Relaxed structures: P3221 SiO2(10-10) on Pcca BiGaO3(010)

2 cells of SiO2(10-10) on 1 of BiGaO3(010), with [0001] along [100]; the film is strained by +1.3% and +0.6% in the plane and −0.4% along its normal. The learned potential PET-MAD placed the film on the substrate, for up to three pairs of terminations. DFT then relaxed up to 6 Å on each side of the interface, with the rest of the substrate held and the rest of the film rigid, and the same atoms of each slab alone.

The interface (16 Bi, 16 Ga, 108 O and 30 Si atoms), relaxed in r2SCAN+rVV10:
170
Lattice="5.4134 0 0 0 9.8779 0 0 0 56" pbc="T T F"
Bi 4.072 3.825 6.902
Bi 4.05 8.764 6.905
O 3.365 0.683 7.595
O 2.163 4.088 7.599
O 4.756 5.623 7.592
O 0.546 9.03 7.599
O 5.036 2.805 8.55
O 3.084 7.744 8.55
Ga 1.305 3.537 9.088
Ga 1.401 8.476 9.09
Ga 3.898 1.407 9.163
Ga 4.221 6.343 9.163
O 2.5 2.376 9.923
O 0.205 7.316 9.922
O 4.879 0.551 10.466
O 0.538 4.495 10.483
O 3.241 5.491 10.469
O 2.169 9.433 10.484
Bi 1.331 1.16 11.696
Bi 4.071 3.86 11.683
Bi 1.375 6.098 11.695
Bi 4.05 8.799 11.68
O 3.219 0.504 12.877
O 2.194 4.435 12.877
O 4.901 5.443 12.877
O 0.512 9.374 12.877
O 0 2.47 13.544
O 2.707 7.408 13.544
Ga 4.06 1.39 14.261
Ga 1.353 3.549 14.261
Ga 4.06 6.329 14.261
Ga 1.353 8.488 14.261
O 2.707 2.47 14.979
O 0 7.408 14.979
O 4.901 0.504 15.646
O 0.512 4.435 15.646
O 3.219 5.443 15.646
O 2.194 9.374 15.646
Bi 1.353 1.125 16.833
Bi 4.06 3.814 16.833
Bi 1.353 6.064 16.833
Bi 4.06 8.753 16.833
O 3.219 0.504 18.02
O 2.194 4.435 18.02
O 4.901 5.443 18.02
O 0.512 9.374 18.02
O 0 2.47 18.687
O 2.707 7.408 18.687
Ga 4.06 1.39 19.405
Ga 1.353 3.549 19.405
Ga 4.06 6.329 19.405
Ga 1.353 8.488 19.405
O 2.707 2.47 20.122
O 0 7.408 20.122
O 4.901 0.504 20.789
O 0.512 4.435 20.789
O 3.219 5.443 20.789
O 2.194 9.374 20.789
Bi 1.346 1.096 21.948
Bi 1.349 6.054 21.931
Bi 3.995 3.874 22.044
Bi 4.125 8.798 22.056
O 3.261 0.687 23.02
O 4.881 5.62 23.036
O 2.013 4.38 23.171
O 0.716 9.28 23.196
O 4.985 2.529 24.166
O 3.258 7.55 24.162
Ga 0.869 3.816 24.587
Ga 1.873 8.727 24.617
Ga 3.501 1.577 24.667
Ga 4.665 6.497 24.715
O 2.174 2.756 25.382
O 0.657 7.598 25.439
O 2.654 0.189 25.597
O 0.042 5.077 25.617
Bi 1.517 1.609 27.096
Bi 1.215 6.503 27.273
O 3.388 6.56 27.439
O 3.521 1.806 27.624
O 1.252 3.542 28.135
O 1.238 8.509 28.139
O 4.444 4.663 28.947
Si 3.816 6.14 28.952
O 4.429 9.636 28.98
Si 3.88 1.26 29.093
Si 0.227 3.653 29.364
Si 0.199 8.617 29.358
O 4.944 7.137 29.572
O 5.01 2.201 29.758
O 2.498 6.146 29.914
O 2.505 1.209 29.966
O 0.896 4.22 30.73
O 0.884 9.118 30.741
Si 2.017 0.289 31.214
Si 2.03 5.256 31.2
O 3.298 4.433 31.77
O 3.29 9.342 31.77
O 1.448 1.283 32.347
O 1.446 6.246 32.333
O 4.531 2.398 32.932
O 4.53 7.334 32.932
Si 3.896 3.864 33.158
Si 3.898 8.799 33.162
Si 0.274 1.39 33.448
Si 0.274 6.329 33.448
O 5.049 4.865 33.679
O 5.049 9.804 33.679
O 2.7 3.797 34.247
O 2.7 8.736 34.247
O 0.894 1.926 34.837
O 0.894 6.865 34.837
Si 2.084 2.862 35.406
Si 2.084 7.801 35.406
O 3.273 1.926 35.975
O 3.273 6.865 35.975
O 1.469 3.799 36.566
O 1.469 8.738 36.566
O 4.529 4.864 37.133
O 4.529 9.803 37.133
Si 3.893 1.39 37.363
Si 3.893 6.329 37.363
Si 0.274 3.86 37.654
Si 0.274 8.798 37.654
O 5.049 2.395 37.885
O 5.049 7.334 37.885
O 2.7 1.328 38.453
O 2.7 6.267 38.453
O 0.894 4.396 39.043
O 0.894 9.335 39.043
Si 2.084 0.392 39.612
Si 2.084 5.331 39.612
O 3.273 4.396 40.18
O 3.273 9.335 40.18
O 1.469 1.329 40.772
O 1.469 6.268 40.772
O 4.529 2.394 41.339
O 4.529 7.333 41.339
Si 3.893 3.859 41.569
Si 3.893 8.798 41.569
Si 0.274 1.39 41.86
Si 0.274 6.329 41.86
O 5.049 4.865 42.09
O 5.049 9.804 42.09
O 2.7 3.797 42.658
O 2.7 8.736 42.658
O 0.894 1.927 43.251
O 0.894 6.866 43.251
Si 2.088 2.857 43.814
Si 2.088 7.796 43.814
O 3.274 1.926 44.398
O 3.274 6.865 44.398
O 1.492 3.79 44.988
O 1.492 8.729 44.988
O 4.582 4.905 45.537
O 4.582 9.844 45.537
Si 3.915 1.413 45.783
Si 3.915 6.352 45.783
Si 0.297 3.884 46.073
Si 0.297 8.823 46.073
O 5.03 2.446 46.315
O 5.03 7.385 46.315
O 2.726 1.256 46.882
O 2.726 6.195 46.882
O 0.939 4.406 47.463
O 0.939 9.345 47.463
Si 2.333 0.1 47.943
Si 2.333 5.039 47.943
O 3.165 4.573 49.11
O 3.165 9.512 49.11

The strained slab of P3221 SiO2(10-10) alone (60 O and 30 Si atoms), relaxed in r2SCAN+rVV10:
90
Lattice="5.4134 0 0 0 9.8779 0 0 0 34.56" pbc="T T F"
O 1.23 4.888 6.731
O 2.053 8.075 7.388
O 0.075 0.516 7.492
O 4.125 5.67 7.467
Si 0.093 4.754 7.747
O 4.832 3.13 7.943
Si 3.392 7.055 7.923
O 4.706 8.061 8.003
Si 0.703 8.833 8.001
Si 4.515 1.624 8.113
O 3.171 1.246 8.906
O 0.707 4.922 9.33
O 2.809 6.672 9.361
O 1.144 9.372 9.468
Si 2.283 0.445 10.098
Si 2.034 5.466 10.09
O 3.128 4.359 10.641
O 3.411 9.385 10.709
O 1.497 1.354 11.197
O 1.546 6.274 11.396
O 4.573 2.439 11.795
O 4.557 7.345 11.834
Si 3.879 3.91 12.019
Si 3.935 8.794 12.1
Si 0.295 1.41 12.357
Si 0.295 6.349 12.357
O 5.07 4.885 12.588
O 5.07 9.824 12.588
O 2.721 3.817 13.156
O 2.721 8.756 13.156
O 0.915 1.946 13.746
O 0.915 6.885 13.746
Si 2.105 2.882 14.315
Si 2.105 7.821 14.315
O 3.294 1.946 14.884
O 3.294 6.885 14.884
O 1.49 3.819 15.475
O 1.49 8.758 15.475
O 4.55 4.884 16.042
O 4.55 9.823 16.042
Si 3.914 1.41 16.272
Si 3.914 6.349 16.272
Si 0.295 3.88 16.563
Si 0.295 8.819 16.563
O 5.07 2.415 16.794
O 5.07 7.354 16.794
O 2.721 1.348 17.362
O 2.721 6.287 17.362
O 0.915 4.416 17.952
O 0.915 9.355 17.952
Si 2.105 0.413 18.521
Si 2.105 5.352 18.521
O 3.294 4.416 19.089
O 3.294 9.355 19.089
O 1.49 1.349 19.681
O 1.49 6.288 19.681
O 4.55 2.414 20.248
O 4.55 7.354 20.248
Si 3.914 3.879 20.478
Si 3.914 8.818 20.478
Si 0.295 1.41 20.769
Si 0.295 6.349 20.769
O 5.07 4.885 21
O 5.07 9.824 21
O 2.721 3.817 21.567
O 2.721 8.756 21.567
O 0.915 1.947 22.16
O 0.915 6.886 22.16
Si 2.109 2.878 22.723
Si 2.109 7.817 22.723
O 3.295 1.946 23.307
O 3.295 6.886 23.307
O 1.513 3.81 23.897
O 1.513 8.749 23.897
O 4.603 4.925 24.447
O 4.603 9.864 24.447
Si 3.936 1.433 24.692
Si 3.936 6.372 24.692
Si 0.318 3.904 24.982
Si 0.318 8.843 24.982
O 5.051 2.466 25.225
O 5.051 7.405 25.225
O 2.747 1.276 25.791
O 2.747 6.215 25.791
O 0.96 4.426 26.372
O 0.96 9.365 26.372
Si 2.354 0.12 26.853
Si 2.354 5.059 26.853
O 3.186 4.593 28.019
O 3.186 9.532 28.019

The interface (16 Bi, 16 Ga, 108 O and 30 Si atoms), relaxed in r2SCAN+rVV10:
170
Lattice="5.4134 0 0 0 9.8779 0 0 0 53.76" pbc="T T F"
Bi 4.072 3.825 6.543
Bi 4.05 8.764 6.545
O 3.365 0.683 7.235
O 2.163 4.088 7.239
O 4.756 5.623 7.232
O 0.546 9.03 7.239
O 5.036 2.805 8.19
O 3.084 7.744 8.19
Ga 1.305 3.537 8.729
Ga 1.401 8.476 8.73
Ga 3.898 1.407 8.803
Ga 4.221 6.343 8.804
O 2.5 2.376 9.563
O 0.205 7.316 9.563
O 4.879 0.551 10.107
O 0.538 4.495 10.123
O 3.241 5.491 10.11
O 2.169 9.433 10.124
Bi 1.331 1.16 11.336
Bi 4.071 3.86 11.323
Bi 1.375 6.098 11.335
Bi 4.05 8.799 11.32
O 3.219 0.504 12.517
O 2.194 4.435 12.517
O 4.901 5.443 12.517
O 0.512 9.374 12.517
O 0 2.47 13.184
O 2.707 7.408 13.184
Ga 4.06 1.39 13.902
Ga 1.353 3.549 13.902
Ga 4.06 6.329 13.902
Ga 1.353 8.488 13.902
O 2.707 2.47 14.62
O 0 7.408 14.62
O 4.901 0.504 15.286
O 0.512 4.435 15.286
O 3.219 5.443 15.286
O 2.194 9.374 15.286
Bi 1.353 1.125 16.473
Bi 4.06 3.814 16.473
Bi 1.353 6.064 16.473
Bi 4.06 8.753 16.473
O 3.219 0.504 17.66
O 2.194 4.435 17.66
O 4.901 5.443 17.66
O 0.512 9.374 17.66
O 0 2.47 18.327
O 2.707 7.408 18.327
Ga 4.06 1.39 19.045
Ga 1.353 3.549 19.045
Ga 4.06 6.329 19.045
Ga 1.353 8.488 19.045
O 2.707 2.47 19.763
O 0 7.408 19.763
O 4.901 0.504 20.429
O 0.512 4.435 20.429
O 3.219 5.443 20.429
O 2.194 9.374 20.429
Bi 4.013 3.841 21.583
Bi 1.319 6.072 21.622
Bi 4.1 8.736 21.639
Bi 1.359 0.978 21.706
O 2.069 4.329 22.626
O 3.404 0.608 22.719
O 0.667 9.041 22.654
O 4.832 5.488 22.774
O 2.844 7.239 23.788
Ga 1.12 3.756 24.073
O 5.266 2.321 24.267
Ga 1.55 8.497 24.262
Ga 3.576 1.3 24.456
Ga 4.309 6.204 24.489
O 1.877 0.294 24.868
O 2.473 2.758 24.851
O 0.407 5.011 25.15
O 0.142 7.571 25.071
O 4.224 0.479 26.058
O 3.368 5.473 26.104
Bi 0.981 1.744 26.169
Bi 1.254 6.429 26.563
O 2.568 8.222 26.581
Si 3.558 9.34 27.149
O 2.163 3.43 27.431
Si 3.343 4.468 27.438
O 4.811 3.854 27.881
O 4.845 8.652 27.934
O 2.752 0.413 28.27
O 2.979 5.588 28.645
O 0.609 1.769 29.081
Si 0.003 3.267 29.282
O 0.692 6.741 29.26
Si 5.365 8.186 29.387
Si 1.774 0.715 29.535
Si 1.809 5.653 29.764
O 1.084 4.242 29.974
O 1.031 9.225 29.976
O 4.197 3.186 30.352
O 4.093 8.058 30.366
O 2.514 1.272 30.857
O 2.424 6.132 31.164
Si 3.626 2.243 31.524
Si 3.608 7.138 31.592
O 4.816 1.32 32.127
O 4.854 6.263 32.12
O 3.015 3.173 32.715
O 3.015 8.112 32.715
O 0.662 4.238 33.282
O 0.662 9.177 33.282
Si 0.025 0.764 33.512
Si 0.025 5.703 33.512
Si 1.82 3.234 33.803
Si 1.82 8.173 33.803
O 1.181 1.77 34.033
O 1.181 6.709 34.033
O 4.245 0.702 34.601
O 4.245 5.641 34.601
O 2.44 3.77 35.191
O 2.44 8.709 35.191
Si 3.63 4.706 35.76
Si 3.63 9.645 35.76
O 4.819 3.77 36.329
O 4.819 8.709 36.329
O 3.015 0.704 36.92
O 3.015 5.643 36.92
O 0.662 1.769 37.487
O 0.662 6.708 37.487
Si 0.025 3.234 37.717
Si 0.025 8.173 37.717
Si 1.82 0.764 38.008
Si 1.82 5.703 38.008
O 1.181 4.239 38.239
O 1.181 9.178 38.239
O 4.245 3.172 38.807
O 4.245 8.111 38.807
O 2.44 1.301 39.397
O 2.44 6.24 39.397
Si 3.63 2.236 39.966
Si 3.63 7.175 39.966
O 4.819 1.301 40.535
O 4.819 6.24 40.535
O 3.015 3.173 41.126
O 3.015 8.112 41.126
O 0.662 4.238 41.693
O 0.662 9.177 41.693
Si 0.025 0.764 41.923
Si 0.025 5.703 41.923
Si 1.826 3.231 42.215
Si 1.826 8.17 42.215
O 1.173 1.773 42.464
O 1.173 6.712 42.464
O 4.218 0.727 42.993
O 4.218 5.665 42.993
O 2.503 3.729 43.592
O 2.503 8.668 43.592
Si 3.641 4.716 44.167
Si 3.641 9.655 44.167
O 4.912 4.013 44.838
O 4.912 8.951 44.838
O 2.87 0.71 45.272
O 2.87 5.649 45.272
O 1.045 2.413 46.088
O 1.045 7.351 46.088
Si 1.617 0.977 46.176
Si 1.617 5.916 46.176
Si 5.235 3.513 46.398
Si 5.235 8.452 46.398
O 0.817 4.798 46.921
O 0.817 9.736 46.921
O 4.025 3.056 47.215
O 4.025 7.995 47.215

The strained slab of P3221 SiO2(10-10) alone (60 O and 30 Si atoms), relaxed in r2SCAN+rVV10:
90
Lattice="5.4134 0 0 0 9.8779 0 0 0 34.56" pbc="T T F"
O 2.356 3.824 7.184
O 2.16 8.407 7.606
Si 3.328 4.375 8.197
Si 3.238 9.163 8.346
O 4.761 3.779 8.603
O 4.75 8.706 8.61
O 2.97 0.619 9.222
O 3.009 5.572 9.24
O 0.65 1.798 9.768
O 0.655 6.721 9.791
Si 5.406 3.249 9.985
Si 0.007 8.175 9.984
Si 1.765 0.778 10.309
Si 1.79 5.709 10.305
O 1.135 4.251 10.532
O 1.109 9.203 10.564
O 4.206 3.159 11.075
O 4.199 8.086 11.061
O 2.412 1.3 11.69
O 2.416 6.225 11.699
Si 3.612 7.163 12.25
Si 3.612 2.227 12.25
O 4.804 1.293 12.819
O 4.808 6.236 12.82
O 3.003 3.164 13.412
O 3.003 8.103 13.412
O 0.649 4.229 13.979
O 0.649 9.168 13.979
Si 0.013 0.755 14.21
Si 0.013 5.694 14.21
Si 1.807 3.225 14.5
Si 1.807 8.164 14.5
O 1.169 1.76 14.731
O 1.169 6.699 14.731
O 4.233 0.693 15.299
O 4.233 5.632 15.299
O 2.427 3.761 15.889
O 2.427 8.7 15.889
Si 3.617 4.696 16.458
Si 3.617 9.635 16.458
O 4.807 3.761 17.027
O 4.807 8.7 17.027
O 3.003 0.694 17.618
O 3.003 5.633 17.618
O 0.649 1.76 18.185
O 0.649 6.698 18.185
Si 0.013 3.224 18.415
Si 0.013 8.163 18.415
Si 1.807 0.755 18.706
Si 1.807 5.694 18.706
O 1.169 4.23 18.937
O 1.169 9.169 18.937
O 4.233 3.162 19.505
O 4.233 8.101 19.505
O 2.427 1.291 20.095
O 2.427 6.23 20.095
Si 3.617 2.227 20.664
Si 3.617 7.166 20.664
O 4.807 1.291 21.233
O 4.807 6.23 21.233
O 3.003 3.164 21.824
O 3.003 8.103 21.824
O 0.649 4.229 22.391
O 0.649 9.168 22.391
Si 0.013 0.755 22.621
Si 0.013 5.694 22.621
Si 1.814 3.222 22.913
Si 1.814 8.161 22.913
O 1.16 1.764 23.162
O 1.16 6.702 23.162
O 4.206 0.717 23.691
O 4.206 5.656 23.691
O 2.49 3.719 24.29
O 2.49 8.658 24.29
Si 3.628 4.707 24.865
Si 3.628 9.646 24.865
O 4.899 4.003 25.536
O 4.899 8.942 25.536
O 2.858 0.701 25.97
O 2.858 5.64 25.97
O 1.033 2.403 26.786
O 1.033 7.342 26.786
Si 1.605 0.967 26.874
Si 1.605 5.906 26.874
Si 5.223 3.503 27.096
Si 5.223 8.443 27.096
O 0.805 4.788 27.619
O 0.805 9.727 27.619
O 4.013 3.046 27.913
O 4.013 7.985 27.913
